Relaxed point defects in Ba3Fe2O7 (I4/mmm)

Each is one defect in a periodic cell, named by the atoms that it adds and removes. Nearby atoms may have rearranged, and its site needn't be the most stable one. Unless it was free, the lattice is the bulk crystal's, which may come from another functional.

One O vacancy (Ba27Fe18O62, net moment 74 μB), relaxed in r2SCAN+U:
107
Lattice="11.958 0 0 -5.979 -5.979 10.5315 0 -23.9161 21.063" pbc="T T T"
O 3.968 0 0
O 7.99 0 0
O 0 -1.893 1.942
O 3.976 -1.98 1.987
O 7.982 -1.98 1.987
O 0 -3.955 3.908
O 3.977 -3.977 3.904
O 7.981 -3.977 3.904
O 5.979 -5.979 6.429
O 2.024 -5.979 6.624
O 9.934 -5.979 6.624
Ba 0 -3.987 6.695
Ba 3.979 -3.979 6.676
Ba 7.979 -3.979 6.676
Fe 5.979 -5.979 8.326
O 2.003 -7.959 8.545
O 9.955 -7.959 8.545
Fe -1.992 -5.979 8.546
O 0 -5.979 8.547
Fe 1.992 -5.979 8.546
O 5.979 -7.872 8.589
O 4.086 -5.979 8.589
O 7.872 -5.979 8.589
Ba 0 -11.958 10.532
Ba 3.99 -11.958 10.532
Ba 7.968 -11.958 10.532
O -2.005 -9.953 10.532
O 2.005 -9.953 10.532
O 5.979 -9.947 10.532
Ba -3.956 -8.002 10.532
Ba 0 -7.968 10.532
Ba 3.956 -8.002 10.532
O 0 -13.964 12.508
Fe 1.995 -13.953 12.519
O 3.999 -13.961 12.518
O 7.959 -13.961 12.518
Fe 9.963 -13.953 12.519
Fe 5.979 -13.95 12.517
O -2.006 -11.958 12.508
O 2.006 -11.958 12.508
O 5.979 -11.958 12.516
O -3.999 -9.955 12.518
Fe -1.995 -9.963 12.519
O 0 -9.952 12.508
Fe 1.995 -9.963 12.519
O 3.999 -9.955 12.518
Fe 5.979 -9.967 12.517
Ba 0 -11.958 14.337
Ba 0 -15.945 14.368
Ba 3.979 -15.937 14.387
Ba 7.979 -15.937 14.387
O -2.002 -13.96 14.436
O 2.002 -13.96 14.436
O 5.979 -13.982 14.439
Ba -3.987 -11.958 14.368
Ba 3.987 -11.958 14.368
Ba 1.992 -17.937 17.226
Ba 9.966 -17.937 17.226
O 0 -15.913 17.155
O 3.977 -15.935 17.159
O 7.981 -15.935 17.159
Ba -2 -13.958 17.208
Ba 2 -13.958 17.208
Ba 5.979 -13.95 17.226
Ba 5.979 -17.937 17.258
Fe 0 -19.929 19.077
O 1.98 -19.94 19.076
Fe 3.984 -19.932 19.076
O 5.979 -19.943 19.087
Fe 7.974 -19.932 19.076
O 9.978 -19.94 19.076
O 0 -17.937 19.078
O 3.973 -17.937 19.087
O 7.985 -17.937 19.087
Fe -3.984 -15.942 19.076
O -1.98 -15.934 19.076
Fe 0 -15.946 19.077
O 1.98 -15.934 19.076
Fe 3.984 -15.942 19.076
O 5.979 -15.931 19.087
Ba -2.023 -21.893 21.063
Ba 2.023 -21.893 21.063
Ba 5.979 -21.927 21.063
O -3.974 -19.942 21.063
O 0 -19.948 21.063
O 3.974 -19.942 21.063
O -1.893 -23.916 23.005
O 1.893 -23.916 23.005
Fe 3.987 -23.916 23.049
O 5.979 -23.916 23.048
Fe 7.971 -23.916 23.049
O 0 -22.023 23.005
O -3.976 -21.936 23.05
O 3.976 -21.936 23.05
Fe 0 -23.916 23.269
Ba -2 -25.916 24.918
Ba 2 -25.916 24.918
Ba 5.979 -25.908 24.9
O -3.955 -23.916 24.971
O 3.955 -23.916 24.971
O 0 -23.916 25.166
O -2.002 -25.918 27.69
O 2.002 -25.918 27.69
O 5.979 -25.94 27.687
O -2.003 -27.915 29.608
O 2.003 -27.915 29.608
O 5.979 -28.002 29.652
